Relaxed surfaces of WTi6N8 (Fm-3m)

Miller indices refer to the conventional cell with roughly a = 8.4 Å. A slab's termination, or an adsorbate's site, needn't be the most stable one. Unless it was free, the lattice is the bulk crystal's, which may come from another functional.

A (100) slab with N4Ti4 beyond the crystal's formula (N20Ti16W2), relaxed in r2SCAN:
38
Lattice="5.9597 0 0 0 5.9597 0 0 0 23.2385" pbc="T T F"
N 0 0 7.205
N 2.98 2.98 7.185
N 2.98 0 7.445
N 0 2.98 7.445
Ti 1.48 1.48 7.541
Ti 4.48 1.48 7.541
Ti 1.48 4.48 7.541
Ti 4.48 4.48 7.541
W 2.98 2.98 9.378
N 1.492 1.492 9.513
N 4.468 1.492 9.513
N 1.492 4.468 9.513
N 4.468 4.468 9.513
Ti 2.98 0 9.561
Ti 0 2.98 9.561
N 2.98 2.98 11.543
N 2.98 0 11.619
Ti 1.49 1.49 11.619
Ti 4.47 1.49 11.619
N 0 2.98 11.619
Ti 1.49 4.47 11.619
Ti 4.47 4.47 11.619
N 0 0 11.696
Ti 2.98 0 13.678
N 1.488 1.488 13.726
N 4.472 1.488 13.726
Ti 0 2.98 13.678
N 1.488 4.472 13.726
N 4.472 4.472 13.726
W 0 0 13.861
Ti 1.5 1.5 15.697
Ti 4.46 1.5 15.697
Ti 1.5 4.46 15.697
Ti 4.46 4.46 15.697
N 2.98 0 15.794
N 0 2.98 15.794
N 2.98 2.98 16.033
N 0 0 16.053

A (100) slab with N6Ti4W beyond the crystal's formula (N46Ti34W6), relaxed in r2SCAN:
86
Lattice="5.9597 0 0 0 11.9193 0 0 0 27.3824" pbc="T T F"
N 1.399 0.01 6.48
N 4.454 1.338 7.267
N 4.451 10.6 7.263
Ti 3.041 0.012 7.36
W 5.748 0.008 7.387
N 0.06 0.002 9.264
N 2.939 3.074 9.28
N 5.942 5.957 9.299
N 2.947 8.841 9.27
N 2.928 0.001 9.376
Ti 4.408 10.264 9.45
Ti 4.407 1.651 9.463
N 5.949 3.022 9.536
N 2.963 5.957 9.55
N 5.951 8.896 9.52
Ti 1.455 4.507 9.638
Ti 4.472 4.516 9.63
Ti 1.464 7.409 9.632
Ti 4.476 7.397 9.619
Ti 1.492 10.322 9.648
Ti 1.484 1.598 9.657
W 2.977 8.979 11.443
W 2.977 2.939 11.453
Ti 3.033 0.006 11.57
N 1.48 1.493 11.605
N 4.48 1.496 11.572
Ti 5.915 2.97 11.646
N 1.504 4.454 11.603
N 4.449 4.466 11.602
N 1.504 7.458 11.592
N 4.447 7.45 11.584
Ti 5.916 8.952 11.635
N 1.479 10.436 11.589
N 4.479 10.427 11.552
Ti 2.979 5.95 11.661
N 2.975 2.976 13.608
N 2.985 8.943 13.607
Ti 1.509 10.423 13.647
N 2.989 0.004 13.651
Ti 1.49 1.49 13.691
Ti 4.47 1.49 13.691
N 5.951 2.976 13.732
Ti 1.471 4.477 13.735
Ti 4.457 4.46 13.705
N 2.974 5.955 13.705
Ti 1.49 7.45 13.691
Ti 4.47 7.45 13.691
N 0.006 8.944 13.678
Ti 4.482 10.439 13.677
N 0.005 0.004 13.775
N 5.955 5.956 13.775
Ti 3.025 0.009 15.736
Ti 3.023 5.947 15.747
Ti 0 8.949 15.721
N 1.5 1.487 15.778
N 4.46 1.484 15.811
Ti 5.906 2.974 15.812
N 1.5 4.463 15.793
N 4.461 4.472 15.83
N 1.475 7.441 15.79
N 4.493 7.449 15.798
N 1.476 10.445 15.78
N 4.49 10.433 15.78
W 0.003 0.041 15.93
W 0.003 5.92 15.939
Ti 1.496 1.382 17.725
Ti 1.487 4.577 17.734
Ti 1.525 10.392 17.745
Ti 1.516 7.49 17.75
Ti 4.464 7.502 17.763
N 0.017 8.942 17.832
Ti 4.468 10.383 17.753
N 2.991 11.878 17.847
Ti 4.532 1.329 17.92
Ti 4.531 4.635 17.933
N 2.989 6.003 17.863
N 0.052 2.979 18.006
N 2.92 2.978 18.118
N 0.033 6.059 18.113
N 2.998 8.943 18.083
N 0.041 11.825 18.102
W 3.192 2.972 19.995
Ti 5.899 2.968 20.022
N 4.486 1.642 20.116
N 4.489 4.3 20.12
N 1.581 2.97 20.902

A (100) slab with N4Ti2W beyond the crystal's formula (N20Ti14W3), relaxed in r2SCAN:
37
Lattice="5.9597 0 0 0 5.9597 0 0 0 23.1682" pbc="T T F"
N 1.404 1.404 7.36
N 4.556 1.404 7.36
N 1.404 4.556 7.36
N 4.556 4.556 7.36
Ti 2.98 0 7.472
Ti 0 2.98 7.472
W 0 0 7.569
N 0 0 9.421
N 2.98 2.98 9.419
N 2.98 0 9.465
Ti 1.563 1.563 9.549
Ti 4.397 1.563 9.549
N 0 2.98 9.465
Ti 1.563 4.397 9.549
Ti 4.397 4.397 9.549
Ti 2.98 0 11.584
N 1.483 1.483 11.584
N 4.476 1.483 11.584
Ti 0 2.98 11.584
W 2.98 2.98 11.584
N 1.483 4.476 11.584
N 4.476 4.476 11.584
Ti 1.563 1.563 13.619
Ti 4.397 1.563 13.619
Ti 1.563 4.397 13.619
Ti 4.397 4.397 13.619
N 0 0 13.747
N 2.98 0 13.704
N 0 2.98 13.704
N 2.98 2.98 13.749
W 0 0 15.599
Ti 2.98 0 15.697
Ti 0 2.98 15.697
N 1.404 1.404 15.808
N 4.556 1.404 15.808
N 1.404 4.556 15.808
N 4.556 4.556 15.808
